Relaxed structures: R-3m Ba2NF(01-12) on P63/mmc MoTe2(0001)

3 cells of Ba2NF(01-12) on 8 of MoTe2(0001), with [01-1-1] along [11-20]; the film is strained by +3.0% and +1.9% in the plane and −2.1% along its normal. The learned potential PET-MAD placed the film on the substrate, for up to three pairs of terminations. DFT then relaxed up to 6 Å on each side of the interface, with the rest of the substrate held and the rest of the film rigid, and the same atoms of each slab alone.

The interface (42 Ba, 21 F, 32 Mo, 21 N and 64 Te atoms), relaxed in r2SCAN+rVV10:
180
Lattice="7.0916 0 0 0 12.2831 0 0 0 64" pbc="T T F"
Te 1.768 1.024 7.038
Te 5.314 1.024 7.038
Te 3.541 4.094 7.038
Te 7.087 4.094 7.038
Te 1.768 7.165 7.038
Te 5.314 7.165 7.038
Te 3.541 10.236 7.038
Te 7.087 10.236 7.038
Mo 3.539 2.048 8.828
Mo 7.085 2.048 8.828
Mo 1.766 5.119 8.828
Mo 5.312 5.119 8.828
Mo 3.539 8.19 8.828
Mo 7.085 8.19 8.828
Mo 1.766 11.26 8.828
Mo 5.312 11.26 8.828
Te 1.767 1.024 10.622
Te 5.313 1.024 10.622
Te 3.54 4.094 10.622
Te 7.086 4.094 10.622
Te 1.767 7.165 10.622
Te 5.313 7.165 10.622
Te 3.54 10.236 10.622
Te 7.086 10.236 10.622
Te 0 2.047 14.1
Te 3.546 2.047 14.1
Te 1.773 5.118 14.1
Te 5.319 5.118 14.1
Te 0 8.189 14.1
Te 3.546 8.189 14.1
Te 1.773 11.259 14.1
Te 5.319 11.259 14.1
Mo 1.773 1.024 15.895
Mo 5.319 1.024 15.895
Mo 0 4.094 15.895
Mo 3.546 4.094 15.895
Mo 1.773 7.165 15.895
Mo 5.319 7.165 15.895
Mo 0 10.236 15.895
Mo 3.546 10.236 15.895
Te 0 2.047 17.691
Te 3.546 2.047 17.691
Te 1.773 5.118 17.691
Te 5.319 5.118 17.691
Te 0 8.189 17.691
Te 3.546 8.189 17.691
Te 1.773 11.259 17.691
Te 5.319 11.259 17.691
Te 1.773 1.024 21.22
Te 5.319 1.024 21.22
Te 0 4.094 21.22
Te 3.546 4.094 21.22
Te 1.773 7.165 21.22
Te 5.319 7.165 21.22
Te 0 10.236 21.22
Te 3.546 10.236 21.22
Mo 0 2.047 23.015
Mo 3.546 2.047 23.015
Mo 1.773 5.118 23.015
Mo 5.319 5.118 23.015
Mo 0 8.189 23.015
Mo 3.546 8.189 23.015
Mo 1.773 11.259 23.015
Mo 5.319 11.259 23.015
Te 1.773 1.024 24.81
Te 5.319 1.024 24.81
Te 0 4.094 24.81
Te 3.546 4.094 24.81
Te 1.773 7.165 24.81
Te 5.319 7.165 24.81
Te 0 10.236 24.81
Te 3.546 10.236 24.81
Te 3.557 2.057 28.3
Te 7.08 2.065 28.272
Te 1.755 5.131 28.313
Te 5.316 5.141 28.295
Te 3.542 8.194 28.314
Te 7.082 8.191 28.3
Te 1.754 11.265 28.312
Te 5.308 11.258 28.288
Mo 5.35 1.013 30.089
Mo 1.744 1.066 30.076
Mo 3.556 4.12 30.087
Mo 7.061 4.083 30.099
Mo 1.756 7.188 30.107
Mo 5.324 7.173 30.112
Mo 3.551 10.246 30.1
Mo 7.052 10.222 30.101
Te 3.565 2.05 31.827
Te 1.741 11.29 31.834
Te 7.089 2.056 31.905
Te 1.757 5.108 31.862
Te 5.307 5.129 31.906
Te 3.541 8.203 31.889
Te 7.088 8.197 31.919
Te 5.306 11.269 31.907
Ba 2.53 2.398 35.192
Ba 2.694 6.488 35.17
Ba 2.805 10.57 35.176
N 3.555 0.37 36.505
N 3.534 4.425 36.503
N 3.649 8.502 36.58
F 0.622 6.472 36.88
F 0.669 10.553 36.853
F 0.544 2.375 36.959
Ba 5.019 2.328 37.806
Ba 5.071 6.422 37.846
Ba 5.098 10.494 37.895
Ba 1.732 0.317 38.289
Ba 1.726 4.447 38.304
Ba 1.756 8.527 38.276
F 6.294 0.228 39.617
F 6.298 4.402 39.64
F 6.294 8.49 39.604
N 2.94 2.338 39.815
N 2.945 6.433 39.824
N 2.957 10.528 39.813
Ba 3.947 0.203 41.3
Ba 0.759 2.46 41.292
Ba 3.947 4.297 41.3
Ba 0.759 6.554 41.292
Ba 3.947 8.392 41.3
Ba 0.759 10.649 41.292
N 1.774 0.305 42.882
F 5.318 2.357 42.882
N 1.774 4.399 42.882
F 5.318 6.451 42.882
N 1.774 8.493 42.882
F 5.318 10.546 42.882
Ba 6.693 0.413 44.475
Ba 2.789 2.25 44.484
Ba 6.693 4.507 44.475
Ba 2.789 6.345 44.484
Ba 6.693 8.601 44.475
Ba 2.789 10.439 44.484
F 4.161 0.31 46.066
N 0.616 2.352 46.066
F 4.161 4.404 46.066
N 0.616 6.446 46.066
F 4.161 8.498 46.066
N 0.616 10.541 46.066
Ba 1.632 0.203 47.667
Ba 5.535 2.46 47.659
Ba 1.632 4.297 47.667
Ba 5.535 6.554 47.659
Ba 1.632 8.392 47.667
Ba 5.535 10.649 47.659
N 6.55 0.305 49.249
F 3.003 2.357 49.249
N 6.55 4.399 49.249
F 3.003 6.451 49.249
N 6.55 8.493 49.249
F 3.003 10.546 49.249
Ba 4.377 0.413 50.842
Ba 4.377 4.507 50.842
Ba 4.377 8.601 50.842
Ba 0.474 2.25 50.851
Ba 0.474 6.345 50.851
Ba 0.474 10.439 50.851
N 5.416 2.347 52.37
N 5.416 6.442 52.37
N 5.416 10.536 52.37
F 2.081 0.322 52.591
F 2.081 4.416 52.591
F 2.081 8.511 52.591
Ba 6.622 0.287 53.849
Ba 6.622 4.381 53.849
Ba 6.622 8.475 53.849
Ba 3.359 2.426 54.277
Ba 3.359 6.521 54.277
Ba 3.359 10.615 54.277
F 0.726 2.336 55.34
F 0.726 6.431 55.34
F 0.726 10.525 55.34
N 4.843 0.225 55.736
N 4.843 4.319 55.736
N 4.843 8.414 55.736
Ba 5.76 2.299 56.977
Ba 5.76 6.393 56.977
Ba 5.76 10.487 56.977

The strained slab of R-3m Ba2NF(01-12) alone (42 Ba, 21 F and 21 N atoms), relaxed in r2SCAN+rVV10:
84
Lattice="7.0916 0 0 0 12.2831 0 0 0 35.84" pbc="T T F"
Ba 2.597 2.387 7.041
Ba 2.6 6.481 7.042
Ba 2.598 10.576 7.041
N 3.504 0.384 8.271
N 3.506 4.476 8.274
N 3.504 8.571 8.271
F 0.582 2.363 8.685
F 0.583 6.457 8.684
F 0.583 10.551 8.684
Ba 5.017 2.28 9.744
Ba 5.019 6.372 9.747
Ba 5.018 10.468 9.746
Ba 1.716 0.322 10.149
Ba 1.716 4.415 10.149
Ba 1.716 8.51 10.149
F 6.261 0.264 11.371
F 6.261 4.36 11.371
F 6.262 8.454 11.372
N 2.974 2.344 11.597
N 2.975 6.438 11.597
N 2.975 10.532 11.596
Ba 3.987 0.188 13.149
Ba 0.799 2.445 13.14
Ba 3.987 4.283 13.149
Ba 0.799 6.54 13.14
Ba 3.987 8.377 13.149
Ba 0.799 10.634 13.14
N 1.814 0.29 14.73
F 5.358 2.342 14.73
N 1.814 4.384 14.73
F 5.358 6.436 14.73
N 1.814 8.479 14.73
F 5.358 10.531 14.73
Ba 6.732 0.398 16.324
Ba 2.829 2.236 16.332
Ba 6.732 4.492 16.324
Ba 2.829 6.33 16.332
Ba 6.732 8.587 16.324
Ba 2.829 10.424 16.332
F 4.2 0.295 17.914
N 0.656 2.337 17.914
F 4.2 4.389 17.914
N 0.656 6.432 17.914
F 4.2 8.484 17.914
N 0.656 10.526 17.914
Ba 1.671 0.188 19.516
Ba 5.575 2.445 19.507
Ba 1.671 4.283 19.516
Ba 5.575 6.54 19.507
Ba 1.671 8.377 19.516
Ba 5.575 10.634 19.507
N 6.59 0.29 21.098
F 3.042 2.342 21.097
N 6.59 4.384 21.098
F 3.042 6.436 21.097
N 6.59 8.479 21.098
F 3.042 10.531 21.097
Ba 4.417 0.398 22.691
Ba 0.513 2.236 22.699
Ba 4.417 4.492 22.691
Ba 0.513 6.33 22.699
Ba 4.417 8.587 22.691
Ba 0.513 10.424 22.699
N 5.456 2.333 24.219
N 5.456 6.427 24.219
N 5.456 10.521 24.219
F 2.12 0.307 24.439
F 2.12 4.402 24.439
F 2.12 8.496 24.439
Ba 6.662 0.272 25.697
Ba 6.662 4.366 25.697
Ba 6.662 8.461 25.697
Ba 3.398 2.412 26.126
Ba 3.398 6.506 26.126
Ba 3.398 10.6 26.126
F 0.766 2.321 27.188
F 0.766 6.416 27.188
F 0.766 10.51 27.188
N 4.883 0.21 27.585
N 4.883 4.305 27.585
N 4.883 8.399 27.585
Ba 5.799 2.284 28.825
Ba 5.799 6.378 28.825
Ba 5.799 10.473 28.825
